Relaxed point defects in ZnMg4Se5 (Cmc21)

Each is one defect in a periodic cell, named by the atoms that it adds and removes. Nearby atoms may have rearranged, and its site needn't be the most stable one. Unless it was free, the lattice is the bulk crystal's, which may come from another functional.

Zn in place of one Se atom (Mg24Se29Zn7, charge +3, atomic moments summing to 0.5 μB), relaxed in r2SCAN:
60
Lattice="0 7.2317 -6.7607 -10.4581 3.6158 0 0 7.2317 13.5214" pbc="T T T"
Se -8.463 9.633 -4.231
Se -4.235 9.6 -4.216
Se -2.032 5.991 -3.987
Zn -10.36 8.338 -3.438
Mg -6.371 8.406 -3.4
Mg -2.081 8.535 -3.401
Mg -2.038 5.959 -1.173
Se -10.366 8.28 -0.958
Se -8.418 12.118 -0.879
Se -8.459 4.805 -0.804
Se -4.234 4.813 -0.82
Se -6.26 8.535 -0.84
Se -1.978 8.473 -0.811
Mg -6.345 6.077 -0.106
Mg -4.115 9.639 -0.067
Mg -8.419 9.668 -0.079
Mg -4.179 2.389 -0.029
Zn -10.436 6.013 -0.046
Zn -10.423 13.219 -0.042
Se -0.051 2.553 2.447
Se -10.398 13.414 2.419
Se -6.369 6.092 2.486
Se -8.473 9.708 2.519
Se -4.216 9.709 2.505
Se -6.251 13.222 2.511
Mg -8.468 4.834 3.3
Mg -6.323 8.497 3.334
Mg -4.543 4.676 3.352
Zn -10.084 8.262 3.447
Mg -2.046 8.922 3.41
Mg -8.384 12.131 3.381
Mg -4.225 12.08 3.53
Zn -10.372 15.66 3.487
Zn -1.947 6.015 4.536
Se -0.071 4.797 5.882
Se -4.003 4.944 5.865
Se -1.966 8.291 5.908
Se -6.297 8.469 5.886
Se -0.02 11.901 5.931
Se -8.419 12.059 5.93
Se -6.273 15.64 5.93
Se -4.169 12.01 6.072
Mg -6.306 6.081 6.725
Mg -8.394 16.815 6.722
Mg -4.184 9.577 6.789
Mg -8.362 9.672 6.79
Zn -10.349 13.25 6.787
Mg -6.305 13.248 6.801
Mg -2.043 13.202 6.868
Mg -2.022 6.018 7.251
Se -0.046 9.673 9.221
Se -4.162 9.534 9.33
Se -8.45 9.608 9.342
Se -6.335 13.22 9.349
Se -2.009 5.994 9.674
Mg -6.312 8.404 10.139
Mg -4.274 11.957 10.109
Mg -8.451 12.049 10.153
Mg -2.048 8.49 10.302
Se -2.008 8.424 12.856

Zn in place of one Se atom (Mg24Se29Zn7, charge -1, atomic moments summing to 0.4 μB), relaxed in r2SCAN:
60
Lattice="0 7.2317 -6.7607 -10.4581 3.6158 0 0 7.2317 13.5214" pbc="T T T"
Se -1.973 6.06 -4.221
Se -8.368 9.584 -4.226
Se -3.978 9.606 -4.159
Zn -10.427 8.459 -3.444
Mg -6.194 8.466 -3.389
Mg -1.745 8.47 -3.251
Mg -8.691 11.979 -3.313
Se -0.005 4.704 -1.009
Se -8.37 4.782 -0.976
Se -4.159 4.861 -0.778
Se -6.292 8.455 -0.807
Se -2 8.449 -0.694
Se -8.487 12.043 -0.731
Zn -10.433 5.862 -0.062
Mg -4.052 2.416 0.018
Mg -6.349 6.006 -0.008
Mg -8.482 9.565 0.036
Mg -4.169 9.641 0.006
Mg -1.977 5.964 0.06
Zn -0.003 9.677 0.083
Zn -10.456 6.404 2.19
Se -0.01 9.73 2.549
Se -6.478 5.941 2.576
Se -2.086 6.048 2.636
Se -8.54 9.605 2.62
Se -4.257 9.625 2.576
Se -6.286 13.273 2.579
Mg -4.229 4.84 3.343
Mg -6.406 8.404 3.344
Mg -2.101 8.473 3.37
Mg -8.406 12.041 3.37
Mg -4.173 12.058 3.372
Zn -10.454 15.666 3.356
Zn -0.132 4.631 3.625
Se -10.442 15.6 5.837
Se -4.229 4.839 5.935
Se -6.288 8.441 5.926
Se -4.176 12.07 5.932
Se -2.016 8.477 5.958
Se -8.418 12.092 5.96
Se -6.214 15.717 5.97
Se -0.016 4.782 6.069
Mg -4.17 9.649 6.725
Zn -10.445 13.301 6.721
Mg -6.275 13.289 6.747
Mg -2.037 13.268 6.721
Mg -8.381 16.878 6.719
Mg -6.35 6.02 6.766
Mg -2.107 6.031 6.759
Mg -8.385 9.651 6.775
Se -10.444 13.366 9.176
Se -2.031 5.991 9.323
Se -8.428 9.622 9.337
Se -4.19 9.672 9.289
Se -6.2 13.27 9.307
Mg -2.051 8.462 10.022
Mg -8.367 12.098 10.023
Mg -6.282 8.471 10.168
Mg -4.081 12.088 10.165
Se -2.047 8.407 12.553

Zn in place of one Se atom (Mg24Se29Zn7, charge -3, atomic moments summing to 0.4 μB), loosely relaxed in r2SCAN:
60
Lattice="0 7.2317 -6.7607 -10.4581 3.6158 0 0 7.2317 13.5214" pbc="T T T"
Se -2.146 6.001 -4.199
Se -8.578 9.757 -4.247
Se -4.458 9.599 -3.982
Zn -0.068 4.947 -3.377
Mg -6.579 8.447 -3.343
Mg -2.178 8.493 -3.275
Se -8.135 4.663 -1.038
Se -10.417 8.284 -0.971
Se -8.525 12.088 -0.951
Se -6.341 8.393 -0.764
Se -4.033 4.743 -0.687
Se -2.034 8.406 -0.67
Mg -4.2 9.621 -0.058
Mg -6.204 5.937 0.036
Mg -8.491 9.655 -0.034
Zn -10.449 13.264 0.01
Zn -10.021 5.673 0.207
Mg -1.908 5.921 0.15
Mg -3.05 2.622 0.617
Zn -0.728 2.777 2.092
Se -4.227 9.676 2.533
Se -0.009 9.733 2.507
Se -6.295 13.317 2.536
Se -6.38 5.998 2.579
Se -8.45 9.73 2.553
Se -2.044 6.035 2.713
Mg -8.97 5.253 2.984
Mg -6.371 8.45 3.263
Mg -2.106 8.463 3.332
Zn -0.014 12.042 3.343
Mg -4.175 12.099 3.327
Mg -4.208 4.837 3.38
Mg -8.394 12.103 3.386
Zn -10.199 7.97 3.518
Se -10.419 15.573 5.822
Se -6.286 8.457 5.872
Se -2.017 8.491 5.944
Se -4.174 12.048 5.896
Se -4.25 4.858 5.982
Se -10.446 8.374 6.001
Se -8.408 12.087 5.976
Se -6.088 15.707 6.029
Mg -6.431 6.02 6.698
Mg -2.074 6.016 6.678
Mg -4.181 9.641 6.728
Mg -2.03 13.235 6.744
Zn -10.443 13.301 6.739
Mg -8.281 16.778 6.726
Mg -8.388 9.625 6.757
Mg -6.249 13.323 6.751
Se -0.01 9.793 9.188
Se -2.017 5.999 9.257
Se -8.429 9.589 9.319
Se -4.217 9.637 9.287
Se -6.267 13.247 9.32
Mg -2.055 8.457 10.041
Mg -8.422 12.067 9.993
Mg -6.289 8.471 10.282
Mg -4.174 12.021 10.265
Se -1.81 8.296 12.518

One interstitial Mg atom (Mg49Se60Zn12, charge +2), relaxed in r2SCAN:
121
Lattice="0 0 -13.5214 10.4581 10.8475 0 10.4581 -10.8475 0" pbc="T T T"
Mg 8.426 -4.827 -13.492
Mg 12.526 -4.831 -13.507
Mg 18.89 -1.24 -13.503
Mg 16.772 2.417 -13.467
Mg 14.608 6.032 -13.492
Se 10.481 -1.097 -11.093
Se 10.478 6.124 -11.067
Se 10.472 -8.35 -11.038
Se 14.646 -1.264 -10.994
Se 2.024 -1.244 -10.969
Se 6.269 -1.219 -10.996
Se 4.204 2.396 -10.982
Se 8.457 2.397 -10.978
Se 12.454 2.4 -11.002
Se 6.295 6.002 -10.959
Se 12.46 -4.857 -10.921
Se 8.468 -4.826 -10.902
Se 18.933 -1.219 -10.922
Se 16.726 2.361 -10.886
Se 14.682 5.978 -10.917
Zn 10.467 -6.056 -10.17
Mg 14.629 -6.031 -10.158
Mg 4.165 -2.422 -10.166
Mg 12.498 -2.393 -10.171
Mg 16.783 -2.419 -10.162
Mg 8.423 -2.329 -10.226
Mg 2.088 1.205 -10.225
Mg 6.329 1.209 -10.174
Zn 10.454 1.203 -10.194
Mg 14.543 1.158 -10.224
Mg 8.439 4.84 -10.168
Mg 12.508 4.833 -10.17
Zn 10.485 8.406 -10.16
Mg 6.349 -6.048 -10.129
Mg 18.895 1.221 -10.15
Se 10.451 1.166 -7.713
Se 10.471 8.364 -7.683
Se 10.401 -6.145 -7.605
Se 14.641 -5.963 -7.585
Se 4.236 -2.42 -7.59
Se 12.427 -2.414 -7.587
Se 16.752 -2.353 -7.588
Se 8.454 -2.173 -7.649
Se 14.467 1.132 -7.65
Se 2.14 1.166 -7.627
Se 6.282 1.28 -7.601
Se 8.483 4.871 -7.588
Se 12.509 4.872 -7.586
Se 6.423 -6.071 -7.481
Se 18.927 1.311 -7.498
Mg 16.548 2.247 -6.973
Zn 10.698 -8.521 -6.863
Mg 8.462 -4.527 -6.939
Mg 12.51 -4.835 -6.756
Mg 2.084 -1.288 -6.782
Mg 14.58 -1.278 -6.776
Mg 18.893 -1.233 -6.759
Mg 6.28 -1.122 -6.764
Zn 10.514 -1.087 -6.778
Mg 8.419 2.429 -6.787
Mg 12.443 2.446 -6.774
Mg 4.203 2.473 -6.759
Mg 14.648 6.017 -6.75
Mg 6.343 6.052 -6.789
Zn 10.486 6.061 -6.78
Mg 8.414 -7.243 -5.704
Se 10.429 -8.33 -4.321
Se 8.474 -4.93 -4.303
Se 10.481 -1.111 -4.314
Se 16.858 2.437 -4.323
Se 10.474 6.12 -4.311
Se 12.503 -4.824 -4.186
Se 18.935 -1.254 -4.194
Se 2.014 -1.221 -4.212
Se 6.282 -1.241 -4.204
Se 14.683 -1.213 -4.213
Se 4.185 2.395 -4.198
Se 8.47 2.394 -4.214
Se 12.491 2.4 -4.205
Se 6.293 5.998 -4.22
Se 14.642 6.008 -4.194
Mg 14.644 -6.024 -3.366
Mg 4.145 -2.406 -3.374
Mg 8.433 -2.362 -3.414
Mg 12.533 -2.362 -3.387
Mg 16.793 -2.438 -3.378
Mg 2.096 1.193 -3.381
Mg 6.337 1.206 -3.398
Zn 10.467 1.198 -3.402
Mg 14.614 1.208 -3.413
Mg 8.433 4.84 -3.402
Mg 12.494 4.845 -3.384
Zn 10.494 8.394 -3.381
Mg 6.263 -5.984 -3.316
Zn 10.571 -5.998 -3.314
Mg 18.892 1.121 -3.304
Se 10.465 -6.115 -0.887
Se 10.469 1.113 -0.941
Se 14.68 1.25 -0.853
Se 10.469 8.347 -0.918
Se 6.295 -6.005 -0.781
Se 14.655 -5.987 -0.809
Se 4.194 -2.396 -0.816
Se 8.475 -2.409 -0.845
Se 12.48 -2.395 -0.821
Se 16.756 -2.382 -0.818
Se 2.008 1.235 -0.82
Se 6.289 1.234 -0.84
Se 18.908 1.23 -0.766
Se 8.472 4.85 -0.829
Se 12.485 4.855 -0.816
Mg 12.507 2.399 -0.053
Zn 10.472 -8.428 -0.001
Mg 2.054 -1.23 -0.024
Mg 6.326 -1.196 -0.04
Zn 10.483 -1.177 -0.04
Mg 14.62 -1.198 -0.037
Mg 4.169 2.424 -0.024
Mg 8.43 2.402 -0.032
Mg 6.34 6.033 -0.006
Zn 10.472 6.045 -0.019
